Relaxed structures: P21/m ZrTe3(001) on P-3m1 SrMg2Sb2(0001)

4 cells of ZrTe3(001) on 5 of SrMg2Sb2(0001), with [010] along [1-100]; the film is strained by +2.8% and −0.4% in the plane and −0.7% along its normal. The learned potential PET-MAD placed the film on the substrate, for up to three pairs of terminations. DFT then relaxed up to 6 Å on each side of the interface, with the rest of the substrate held and the rest of the film rigid, and the same atoms of each slab alone.

The interface (30 Mg, 30 Sb, 15 Sr, 48 Te and 16 Zr atoms), relaxed in r2SCAN+rVV10:
139
Lattice="0 8.1642 0 -11.784 -4.0821 0 0 0 53.76" pbc="T T F"
Mg -9.431 -2.717 6.532
Mg -7.074 1.365 6.532
Mg -2.361 1.365 6.532
Mg -4.717 5.447 6.532
Mg -0.004 5.447 6.532
Sb -7.072 -1.358 7.087
Sb -9.429 2.724 7.087
Sb -4.715 2.724 7.087
Sb -0.002 2.724 7.087
Sb -2.359 6.806 7.087
Sr -11.782 -4.08 9.194
Sr -9.425 0.002 9.194
Sr -4.711 0.002 9.194
Sr -7.068 4.084 9.194
Sr -2.354 4.084 9.194
Sb -9.427 -2.721 11.185
Sb -7.07 1.361 11.185
Sb -2.357 1.361 11.185
Sb -4.714 5.443 11.185
Sb 0 5.443 11.185
Mg -7.07 -1.361 12.081
Mg -9.427 2.721 12.081
Mg -4.714 2.721 12.081
Mg 0 2.721 12.081
Mg -2.357 6.804 12.081
Mg -9.427 -2.721 14.085
Mg -7.07 1.361 14.085
Mg -2.357 1.361 14.085
Mg -4.714 5.443 14.085
Mg 0 5.443 14.085
Sb -7.07 -1.361 14.982
Sb -9.427 2.721 14.982
Sb -4.714 2.721 14.982
Sb 0 2.721 14.982
Sb -2.357 6.804 14.982
Sr -9.427 0 16.995
Sr -4.714 0 16.995
Sr 0 0 16.995
Sr -7.07 4.082 16.995
Sr -2.357 4.082 16.995
Sb -9.427 -2.721 19.009
Sb -7.07 1.361 19.009
Sb -2.357 1.361 19.009
Sb -4.714 5.443 19.009
Sb 0 5.443 19.009
Mg -7.07 -1.361 19.906
Mg -9.427 2.721 19.906
Mg -4.714 2.721 19.906
Mg 0 2.721 19.906
Mg -2.357 6.804 19.906
Mg -9.427 -2.721 21.909
Mg -7.07 1.361 21.909
Mg -2.357 1.361 21.909
Mg -4.714 5.443 21.909
Mg 0 5.443 21.909
Sb -7.07 -1.361 22.806
Sb -9.427 2.721 22.806
Sb -4.714 2.721 22.806
Sb 0 2.721 22.806
Sb -2.357 6.804 22.806
Sr -4.711 -0.009 24.845
Sr -0.001 8.156 24.844
Sr -9.427 0.003 24.858
Sr -7.068 4.086 24.859
Sr -2.357 4.093 24.857
Sb -9.447 -2.715 26.825
Sb -2.357 1.34 26.751
Sb -7.044 1.366 26.823
Sb -4.705 5.441 26.835
Sb -0.004 5.443 26.833
Mg -9.417 2.731 27.648
Mg -7.081 -1.35 27.654
Mg -4.667 2.737 27.675
Mg -0.056 2.734 27.663
Mg -2.359 6.854 27.768
Te -6.746 -1.044 30.531
Te -3.756 -1.031 30.523
Te -9.651 3.034 30.533
Te -3.753 3.027 30.52
Te -0.857 3.031 30.521
Te -0.86 7.138 30.518
Te -9.631 -1.021 30.569
Te -6.769 3.063 30.565
Zr -8.191 1.008 32.192
Zr -2.305 0.993 32.183
Zr -8.204 5.092 32.194
Zr -2.305 5.095 32.167
Te -11.149 -3.087 33.337
Te -11.151 1.002 33.338
Te -5.25 0.995 33.338
Te -5.253 5.083 33.337
Te -2.301 3.049 34.342
Te -2.304 7.121 34.346
Te -8.186 -1.032 34.36
Te -8.203 3.046 34.359
Zr -11.143 -1.041 35.495
Zr -5.251 -1.041 35.495
Zr -11.143 3.041 35.495
Zr -5.251 3.041 35.495
Te -9.737 -3.08 37.141
Te -9.737 1.002 37.141
Te -3.845 1.002 37.141
Te -3.845 5.084 37.141
Te -6.615 0.996 37.21
Te -0.723 0.996 37.21
Te -6.615 5.078 37.21
Te -0.723 5.078 37.21
Te -8.21 -1.052 40.503
Te -8.21 3.031 40.503
Te -2.318 3.031 40.503
Te -2.318 7.113 40.503
Te -10.968 -1.017 40.594
Te -5.076 -1.017 40.594
Te -10.968 3.065 40.594
Te -5.076 3.065 40.594
Zr -9.563 -3.068 42.233
Zr -9.563 1.014 42.233
Zr -3.671 1.014 42.233
Zr -3.671 5.096 42.233
Te -6.623 0.997 43.37
Te -0.731 0.997 43.37
Te -6.623 5.079 43.37
Te -0.731 5.079 43.37
Te -9.559 -1.031 44.402
Te -3.667 -1.031 44.402
Te -9.559 3.051 44.402
Te -3.667 3.051 44.402
Zr -6.62 -1.04 45.546
Zr -6.62 3.042 45.546
Zr -0.729 3.042 45.546
Zr -0.729 7.124 45.546
Te -11.113 -3.075 47.191
Te -11.113 1.007 47.191
Te -7.993 0.995 47.228
Te -5.221 1.007 47.191
Te -2.101 0.995 47.228
Te -7.993 5.077 47.228
Te -5.221 5.089 47.191
Te -2.101 5.077 47.228

The strained slab of P21/m ZrTe3(001) alone (48 Te and 16 Zr atoms), relaxed in r2SCAN+rVV10:
64
Lattice="0 8.1642 0 -11.784 -4.0821 0 0 0 30.24" pbc="T T F"
Te -6.832 -1.026 6.747
Te -6.832 3.056 6.748
Te -0.94 3.056 6.748
Te -0.94 7.138 6.747
Te -9.577 -1.048 6.774
Te -3.685 -1.048 6.774
Te -9.577 3.034 6.774
Te -3.685 3.034 6.774
Zr -8.195 1.004 8.457
Zr -2.304 1.004 8.457
Zr -8.195 5.086 8.457
Zr -2.304 5.086 8.457
Te -11.146 -3.08 9.586
Te -11.146 1.002 9.586
Te -5.254 1.002 9.586
Te -5.254 5.084 9.586
Te -8.193 -1.037 10.624
Te -8.193 3.045 10.624
Te -2.301 3.045 10.624
Te -2.301 7.127 10.624
Zr -11.143 -1.039 11.751
Zr -5.251 -1.039 11.751
Zr -11.143 3.043 11.751
Zr -5.251 3.043 11.751
Te -9.737 -3.079 13.396
Te -9.737 1.004 13.396
Te -3.845 1.004 13.396
Te -3.845 5.086 13.396
Te -6.615 0.997 13.466
Te -0.723 0.997 13.466
Te -6.615 5.079 13.466
Te -0.723 5.079 13.466
Te -8.21 -1.05 16.759
Te -8.21 3.032 16.759
Te -2.318 3.032 16.759
Te -2.318 7.114 16.759
Te -10.968 -1.016 16.85
Te -5.076 -1.016 16.85
Te -10.968 3.067 16.85
Te -5.076 3.067 16.85
Zr -9.564 -3.067 18.489
Zr -9.564 1.016 18.489
Zr -3.672 1.016 18.489
Zr -3.672 5.098 18.489
Te -6.623 0.999 19.626
Te -0.731 0.999 19.626
Te -6.623 5.081 19.626
Te -0.731 5.081 19.626
Te -9.56 -1.029 20.658
Te -3.668 -1.029 20.658
Te -9.56 3.053 20.658
Te -3.668 3.053 20.658
Zr -6.621 -1.039 21.802
Zr -6.621 3.043 21.802
Zr -0.729 3.043 21.802
Zr -0.729 7.125 21.802
Te -11.114 -3.074 23.447
Te -11.114 1.008 23.447
Te -5.221 1.008 23.447
Te -5.221 5.09 23.447
Te -7.993 0.997 23.484
Te -2.101 0.997 23.484
Te -7.993 5.079 23.484
Te -2.101 5.079 23.484
